Relaxed crystal structures

Lu6Mg5Ge5O24 (I-42d), relaxed in r2SCAN:
{"group": "I-42d", "cell": {"a": 12.203, "c": 12.256}, "sites": [["Lu", "8c", 0, 0, 0.2434], ["Lu", "8d", 0.8782, 0.25, 0.125], ["Lu", "8d", 0.3747, 0.25, 0.125], ["Mg", "16e", 0.0049, 0.2539, 0.3769], ["Mg", "4a", 0, 0, 0], ["Ge", "4b", 0, 0, 0.5], ["Ge", "8d", 0.1279, 0.25, 0.125], ["Ge", "8d", 0.624, 0.25, 0.125], ["O", "16e", 0.0373, 0.1979, 0.223], ["O", "16e", 0.9704, 0.3081, 0.5335], ["O", "16e", 0.8464, 0.2787, 0.3207], ["O", "16e", 0.16, 0.2167, 0.4379], ["O", "16e", 0.9445, 0.0956, 0.4068], ["O", "16e", 0.0678, 0.4051, 0.3591]]}

Lu3Mg2GaHf2O12 (I41/acd), relaxed in r2SCAN:
{"group": "I4_1/acd", "origin": 2, "cell": {"a": 12.538, "c": 12.379}, "sites": [["Lu", "8b", 0, 0.25, 0.125], ["Lu", "16e", 0.1264, 0, 0.25], ["Hf", "16c", 0, 0, 0], ["Mg", "16e", 0.3759, 0, 0.25], ["Ga", "8a", 0, 0.25, 0.375], ["O", "32g", 0.9782, 0.0639, 0.1533], ["O", "32g", 0.1522, 0.9771, 0.0586], ["O", "32g", 0.0576, 0.1538, 0.9688]]}

CaMgHf2O6 (P42/nmc), relaxed in r2SCAN:
{"group": "P4_2/nmc", "origin": 2, "cell": {"a": 7.839, "c": 7.816}, "sites": [["Ca", "4d", 0.25, 0.25, 0.2223], ["Mg", "2a", 0.75, 0.25, 0.75], ["Mg", "2b", 0.75, 0.25, 0.25], ["Hf", "8e", 0, 0, 0], ["O", "8f", 0.0658, 0.9342, 0.25], ["O", "8g", 0.25, 0.0698, 0.9615], ["O", "8g", 0.25, 0.5514, 0.5856]]}

SrMgHf2O6 (P42/nmc), relaxed in r2SCAN:
{"group": "P4_2/nmc", "origin": 2, "cell": {"a": 7.905, "c": 7.96}, "sites": [["Sr", "4d", 0.25, 0.25, 0.2249], ["Mg", "2a", 0.75, 0.25, 0.75], ["Mg", "2b", 0.75, 0.25, 0.25], ["Hf", "8e", 0, 0, 0], ["O", "8f", 0.0631, 0.9369, 0.25], ["O", "8g", 0.25, 0.0602, 0.9649], ["O", "8g", 0.25, 0.553, 0.5805]]}

LaMgZnTaO6 (P42/n), relaxed in r2SCAN:
{"group": "P4_2/n", "origin": 2, "cell": {"a": 7.68, "c": 7.978}, "sites": [["La", "4e", 0.75, 0.25, 0.2276], ["Zn", "2a", 0.25, 0.25, 0.25], ["Zn", "2b", 0.25, 0.25, 0.75], ["Ta", "4c", 0, 0, 0], ["Mg", "4d", 0, 0, 0.5], ["O", "8g", 0.5683, 0.9454, 0.2627], ["O", "8g", 0.7541, 0.0652, 0.9708], ["O", "8g", 0.759, 0.5487, 0.5853]]}

Lu4Bi2Mg5Ge5O24 (I-42d), relaxed in r2SCAN:
{"group": "I-42d", "cell": {"a": 12.279, "c": 12.516}, "sites": [["Bi", "8c", 0, 0, 0.2385], ["Lu", "8d", 0.8763, 0.25, 0.125], ["Lu", "8d", 0.3765, 0.25, 0.125], ["Mg", "16e", 0.0033, 0.2501, 0.3773], ["Mg", "4a", 0, 0, 0], ["Ge", "4b", 0, 0, 0.5], ["Ge", "8d", 0.1287, 0.25, 0.125], ["Ge", "8d", 0.6251, 0.25, 0.125], ["O", "16e", 0.0359, 0.2026, 0.2215], ["O", "16e", 0.9699, 0.2997, 0.5317], ["O", "16e", 0.8455, 0.2784, 0.3211], ["O", "16e", 0.1594, 0.2191, 0.4334], ["O", "16e", 0.9376, 0.0967, 0.4145], ["O", "16e", 0.0676, 0.4029, 0.3541]]}

Lu3Mg2Ga2TaO12 (I41/a), relaxed in r2SCAN:
{"group": "I4_1/a", "origin": 2, "cell": {"a": 12.347, "c": 12.428}, "sites": [["Lu", "8e", 0, 0.25, 0.8677], ["Lu", "16f", 0.1248, 0.0108, 0.738], ["Ta", "8c", 0, 0, 0], ["Mg", "8d", 0, 0, 0.5], ["Mg", "4a", 0, 0.25, 0.125], ["Mg", "4b", 0, 0.25, 0.625], ["Ga", "16f", 0.3756, -0.0032, 0.7571], ["O", "16f", 0.9658, 0.0499, 0.8512], ["O", "16f", 0.149, 0.9703, 0.9435], ["O", "16f", 0.0523, 0.147, 0.0222], ["O", "16f", 0.9761, 0.9393, 0.6546], ["O", "16f", 0.1577, 0.0281, 0.56], ["O", "16f", 0.0672, 0.8435, 0.4811]]}

La2Mg2Zn2HfWO12 (P2/c), relaxed in r2SCAN:
{"group": "P2/n", "cell": {"a": 7.706, "b": 7.999, "c": 7.703, "beta": 90.98}, "sites": [["La", "2f", 0.25, 0.2215, 0.75], ["La", "2f", 0.25, 0.733, 0.75], ["Zn", "2e", 0.25, 0.2413, 0.25], ["Zn", "2e", 0.25, 0.7438, 0.25], ["Hf", "2a", 0, 0, 0], ["W", "2b", 0.5, 0.5, 0], ["Mg", "2c", 0, 0.5, 0], ["Mg", "2d", 0.5, 0, 0], ["O", "4g", 0.95, 0.2728, 0.564], ["O", "4g", 0.074, 0.7508, 0.0604], ["O", "4g", 0.0675, 0.9682, 0.7468], ["O", "4g", 0.261, 0.4724, 0.9351], ["O", "4g", 0.5495, 0.5801, 0.7663], ["O", "4g", 0.251, 0.0932, 0.4538]]}

La7Mg5Hf3TaO24 (P1), relaxed in revTPSS:
{"group": "P1", "cell": {"a": 8.053, "b": 8.007, "c": 8.045, "alpha": 90.06, "beta": 89.88, "gamma": 88.95}, "sites": [["Mg", "1a", 0.015, 0.01, 0.25], ["La", "1a", 0.4171, 0.4429, 0.2572], ["La", "1a", 0.9627, 0.9701, 0.7509], ["La", "1a", 0.4651, 0.4711, 0.756], ["La", "1a", 0.4326, -0.0677, 0.2569], ["La", "1a", -0.0896, 0.4303, 0.2589], ["La", "1a", 0.457, 0.9742, 0.7527], ["La", "1a", 0.9404, 0.485, 0.7537], ["Ta", "1a", 0.1787, 0.7107, 0.0084], ["Hf", "1a", 0.6885, 0.1959, 0.0087], ["Hf", "1a", 0.1869, 0.2115, 0.5102], ["Hf", "1a", 0.6906, 0.7103, 0.4978], ["Mg", "1a", 0.1875, 0.2119, 0.0011], ["Mg", "1a", 0.6886, 0.708, 0.0076], ["Mg", "1a", 0.1817, 0.71, 0.5021], ["Mg", "1a", 0.6901, 0.1985, 0.5021], ["O", "1a", 0.235, 0.1632, 0.2544], ["O", "1a", 0.7189, 0.6588, 0.2527], ["O", "1a", 0.6444, 0.2544, 0.255], ["O", "1a", 0.1439, 0.7894, 0.2438], ["O", "1a", 0.6285, 0.7258, 0.7541], ["O", "1a", 0.1219, 0.2443, 0.7555], ["O", "1a", 0.218, 0.6502, 0.7683], ["O", "1a", 0.724, 0.1512, 0.7556], ["O", "1a", 0.4192, 0.6683, 0.0537], ["O", "1a", -0.0623, 0.1553, 0.0615], ["O", "1a", 0.1426, 0.469, 0.0633], ["O", "1a", 0.6174, -0.0474, 0.0304], ["O", "1a", 0.4315, 0.6628, 0.4571], ["O", "1a", -0.0589, 0.1534, 0.4449], ["O", "1a", 0.1391, 0.4588, 0.4524], ["O", "1a", 0.6203, -0.0451, 0.4804], ["O", "1a", 0.4356, 0.2525, 0.9578], ["O", "1a", -0.0592, 0.7368, 0.9492], ["O", "1a", 0.7272, 0.4509, 0.9618], ["O", "1a", 0.218, 0.9499, 0.9505], ["O", "1a", 0.4338, 0.2545, 0.5509], ["O", "1a", -0.0654, 0.7393, 0.5642], ["O", "1a", 0.731, 0.4534, 0.5452], ["O", "1a", 0.2242, -0.0415, 0.5592]]}

Mg3Zn5Hf4O16 (P2), relaxed in revTPSS:
{"group": "P2", "cell": {"a": 6.156, "b": 6.185, "c": 8.65, "beta": 89.59}, "sites": [["Zn", "2e", 0.2549, 0.25, 0.3772], ["Zn", "2e", 0.7442, 0.7481, 0.8728], ["Zn", "1a", 0, 0.2221, 0], ["Mg", "1b", 0, 0.7679, 0.5], ["Mg", "2e", 0.7704, -0.0011, 0.25], ["Hf", "1c", 0.5, 0.2306, 0], ["Hf", "1d", 0.5, 0.768, 0.5], ["Hf", "2e", 0.7754, 0.4991, 0.2478], ["O", "2e", 0.9914, 0.249, 0.2437], ["O", "2e", 0.0095, 0.7478, 0.7409], ["O", "2e", 0.7478, 0.9862, 0.491], ["O", "2e", 0.2556, 0.0071, -0.0097], ["O", "2e", 0.5265, 0.2533, 0.241], ["O", "2e", 0.4733, 0.7443, 0.7407], ["O", "2e", 0.7467, 0.5222, 0.4897], ["O", "2e", 0.2589, 0.4806, 0.9921]]}

LaLu5Mg4Ga2HfGe3O24 (C2), relaxed in r2SCAN:
{"group": "I2", "cell": {"a": 12.348, "b": 12.496, "c": 12.351, "beta": 90.23}, "sites": [["La", "2a", 0, 0.2408, 0], ["La", "2a", 0, 0.7545, 0], ["Lu", "2b", 0, 0.5067, 0.5], ["Lu", "2b", 0, 1.0041, 0.5], ["Lu", "4c", 0.2505, 0.1117, 0.8721], ["Lu", "4c", 0.1235, 0.8798, 0.2426], ["Lu", "4c", 0.2475, 0.1342, 0.3727], ["Lu", "4c", 0.6223, 0.873, 0.2386], ["Mg", "2a", 0, -0.0005, 0], ["Mg", "2b", 0, 0.7464, 0.5], ["Hf", "4c", 0.2587, 0.3817, 0.0079], ["Mg", "4c", 0.9916, 0.618, 0.2594], ["Mg", "4c", 0.2541, 0.3698, 0.4914], ["Mg", "4c", 0.0095, 0.1314, 0.7544], ["Ge", "2a", 0, 0.5038, 0], ["Ge", "2b", 0, 0.2519, 0.5], ["Ge", "4c", 0.2539, 0.1201, 0.1276], ["Ge", "4c", 0.8754, 0.8797, 0.2498], ["Ga", "4c", 0.2508, 0.1276, 0.6266], ["Ga", "4c", 0.3778, 0.8758, 0.2444], ["O", "4c", 0.2101, 0.2229, 0.0364], ["O", "4c", 0.9657, 0.7793, 0.2092], ["O", "4c", 0.2006, 0.5237, 0.4637], ["O", "4c", 0.0355, 0.9764, 0.6964], ["O", "4c", 0.314, 0.5338, 0.9757], ["O", "4c", 0.0247, 0.4671, 0.3177], ["O", "4c", 0.3044, 0.2157, 0.5219], ["O", "4c", 0.978, 0.2856, 0.8056], ["O", "4c", 0.2815, 0.3335, 0.8479], ["O", "4c", 0.1509, 0.6743, 0.2815], ["O", "4c", 0.283, 0.4236, 0.65], ["O", "4c", 0.8478, 0.0762, 0.7821], ["O", "4c", 0.2235, 0.438, 0.1603], ["O", "4c", 0.8388, 0.555, 0.2225], ["O", "4c", 0.2254, 0.3094, 0.3385], ["O", "4c", 0.1629, 0.1927, 0.7254], ["O", "4c", 0.1007, 0.415, 0.9522], ["O", "4c", 0.0539, 0.5857, 0.1018], ["O", "4c", 0.0973, 0.3421, 0.5517], ["O", "4c", 0.948, 0.159, 0.5955], ["O", "4c", 0.4087, 0.3585, 0.0643], ["O", "4c", 0.9276, 0.6421, 0.4095], ["O", "4c", 0.4041, 0.3999, 0.4275], ["O", "4c", 0.0736, 0.0989, 0.9046]]}

La2Lu10Mg9Ga4Ge5Ta2O48 (I-4), relaxed in HSEsol:
{"group": "I-4", "cell": {"a": 12.227, "c": 12.415}, "sites": [["La", "4e", 0, 0, 0.239], ["Lu", "4f", 0, 0.5, 0.4936], ["Lu", "8g", 0.8708, 0.2448, 0.1258], ["Lu", "8g", 0.3721, 0.2474, 0.1242], ["Mg", "2a", 0, 0, 0], ["Mg", "8g", 0.0052, 0.259, 0.3777], ["Mg", "8g", 0.4937, 0.257, 0.3725], ["Ta", "2b", 0, 0, 0.5], ["Ta", "2d", 0, 0.5, 0.75], ["Ge", "2c", 0, 0.5, 0.25], ["Ge", "8g", 0.1229, 0.2531, 0.1243], ["Ga", "8g", 0.6234, 0.2473, 0.1216], ["O", "8g", 0.031, 0.2068, 0.222], ["O", "8g", 0.47, 0.1939, 0.5292], ["O", "8g", 0.9775, 0.3185, 0.5306], ["O", "8g", 0.5214, 0.3057, 0.2128], ["O", "8g", 0.8474, 0.283, 0.3233], ["O", "8g", 0.6537, 0.286, 0.4239], ["O", "8g", 0.159, 0.2252, 0.4386], ["O", "8g", 0.3429, 0.2196, 0.309], ["O", "8g", 0.9429, 0.1043, 0.4105], ["O", "8g", 0.5541, 0.0999, 0.3468], ["O", "8g", 0.061, 0.4119, 0.343], ["O", "8g", 0.427, 0.4029, 0.4018]]}

La3Mg4Cd4Hf2Ta3O24 (P1), relaxed in HSEsol:
{"group": "P1", "cell": {"a": 7.841, "b": 7.797, "c": 7.884, "alpha": 90.23, "beta": 90.31, "gamma": 88.44}, "sites": [["Mg", "1a", 0, 0, 0.252], ["Cd", "1a", 0.4056, 0.4309, 0.2365], ["La", "1a", 0.9468, 0.9709, 0.7699], ["Cd", "1a", 0.4558, 0.4611, 0.7608], ["La", "1a", 0.4384, 0.9267, 0.25], ["La", "1a", 0.8956, 0.4171, 0.2545], ["Cd", "1a", 0.4436, 0.9445, 0.7697], ["Cd", "1a", 0.9219, 0.4761, 0.7705], ["Hf", "1a", 0.1782, 0.6908, 0.0089], ["Hf", "1a", 0.1811, 0.6963, 0.5085], ["Ta", "1a", 0.6647, 0.1985, -0.0024], ["Ta", "1a", 0.1851, 0.2095, 0.5185], ["Ta", "1a", 0.681, 0.6963, 0.5075], ["Mg", "1a", 0.182, 0.2086, -0.0015], ["Mg", "1a", 0.6786, 0.6947, 0.005], ["Mg", "1a", 0.6731, 0.1965, 0.5103], ["O", "1a", 0.222, 0.1491, 0.2725], ["O", "1a", 0.728, 0.6828, 0.2693], ["O", "1a", 0.6224, 0.2364, 0.2496], ["O", "1a", 0.1378, 0.785, 0.2622], ["O", "1a", 0.6048, 0.7006, 0.7496], ["O", "1a", 0.0986, 0.2458, 0.7476], ["O", "1a", 0.2183, 0.6277, 0.755], ["O", "1a", 0.7109, 0.1605, 0.7619], ["O", "1a", 0.4295, 0.6631, 0.0742], ["O", "1a", 0.9136, 0.1413, 0.0613], ["O", "1a", 0.1379, 0.4472, 0.082], ["O", "1a", 0.6191, 0.9538, 0.0164], ["O", "1a", 0.4323, 0.6542, 0.4427], ["O", "1a", 0.9398, 0.1455, 0.4517], ["O", "1a", 0.1332, 0.4469, 0.4502], ["O", "1a", 0.6197, 0.9403, 0.4974], ["O", "1a", 0.4281, 0.2599, 0.9573], ["O", "1a", 0.928, 0.7267, 0.9424], ["O", "1a", 0.7365, 0.437, 0.9822], ["O", "1a", 0.2173, 0.9504, 0.9513], ["O", "1a", 0.4167, 0.2575, 0.56], ["O", "1a", 0.9248, 0.7416, 0.5634], ["O", "1a", 0.7431, 0.4524, 0.5379], ["O", "1a", 0.2242, 0.955, 0.5722]]}

Lu2Mg2Ga2HfGeO12 (Ibca), relaxed in HSEsol:
{"group": "Ibca", "cell": {"a": 12.264, "b": 12.238, "c": 12.098}, "sites": [["Lu", "8c", 0.1294, 0, 0.25], ["Lu", "8d", 0.25, 0.1328, 0], ["Mg", "8e", 0, 0.25, 0.1318], ["Hf", "8a", 0, 0, 0], ["Mg", "8b", 0.25, 0.25, 0.25], ["Ga", "8c", 0.3719, 0, 0.25], ["Ga", "8d", 0.25, 0.3713, 0], ["Ge", "8e", 0, 0.25, 0.371], ["O", "16f", 0.9743, 0.0574, 0.1552], ["O", "16f", 0.1543, 0.9738, 0.0566], ["O", "16f", 0.0555, 0.1563, 0.9656], ["O", "16f", 0.3145, 0.2237, 0.4053], ["O", "16f", 0.2241, 0.4045, 0.3116], ["O", "16f", 0.4073, 0.3102, 0.2177]]}

Lu3Mg2GaGe2O12 (I41/a), relaxed in r2SCAN:
{"group": "I4_1/a", "origin": 2, "cell": {"a": 12.176, "c": 12.337}, "sites": [["Lu", "8e", 0, 0.25, 0.8725], ["Lu", "16f", 0.1241, 0.0042, 0.7476], ["Ga", "8c", 0, 0, 0], ["Mg", "8d", 0, 0, 0.5], ["Mg", "4a", 0, 0.25, 0.125], ["Mg", "4b", 0, 0.25, 0.625], ["Ge", "16f", 0.3749, -0.0035, 0.7499], ["O", "16f", 0.9649, 0.0498, 0.8479], ["O", "16f", 0.1537, 0.9684, 0.9403], ["O", "16f", 0.0555, 0.1449, 0.0174], ["O", "16f", 0.9684, 0.9437, 0.6567], ["O", "16f", 0.1592, 0.0341, 0.5583], ["O", "16f", 0.0668, 0.8468, 0.4836]]}

Lu3Mg2GaGe2O12 (I41/acd), relaxed in r2SCAN:
{"group": "I4_1/acd", "origin": 2, "cell": {"a": 12.189, "c": 12.222}, "sites": [["Lu", "8b", 0, 0.25, 0.125], ["Lu", "16e", 0.1235, 0, 0.25], ["Mg", "16c", 0, 0, 0], ["Ge", "16e", 0.3741, 0, 0.25], ["Ga", "8a", 0, 0.25, 0.375], ["O", "32g", 0.9668, 0.0556, 0.1552], ["O", "32g", 0.1568, 0.969, 0.0588], ["O", "32g", 0.0619, 0.1544, 0.976]]}

Lu3Mg2GaGe2O12 (P1), relaxed in r2SCAN:
{"group": "P1", "cell": {"a": 5.149, "b": 5.399, "c": 7.445, "alpha": 89.78, "beta": 89.84, "gamma": 90.7}, "sites": [["Mg", "1a", 0.982, 0.065, 0.25], ["Lu", "1a", -0.0022, 0.9571, 0.7381], ["Lu", "1a", 0.4979, 0.5939, 0.2478], ["Lu", "1a", 0.4585, 0.4545, 0.737], ["Ge", "1a", 0.4818, 0.0278, -0.0029], ["Ge", "1a", -0.0214, 0.5191, 0.4868], ["Ga", "1a", -0.0219, 0.5166, -0.003], ["Mg", "1a", 0.4831, 0.0273, 0.4856], ["O", "1a", 0.0868, 0.4587, 0.2444], ["O", "1a", 0.3593, 0.9826, 0.2278], ["O", "1a", 0.8702, 0.5623, 0.7412], ["O", "1a", 0.5896, 0.0573, 0.7559], ["O", "1a", 0.6527, 0.3354, 0.0447], ["O", "1a", 0.7844, 0.841, 0.0564], ["O", "1a", 0.6714, 0.3495, 0.4493], ["O", "1a", 0.8071, 0.8211, 0.4313], ["O", "1a", 0.2874, 0.7286, 0.9309], ["O", "1a", 0.1829, 0.2211, 0.927], ["O", "1a", 0.2758, 0.7092, 0.5403], ["O", "1a", 0.1619, 0.2336, 0.5524]]}
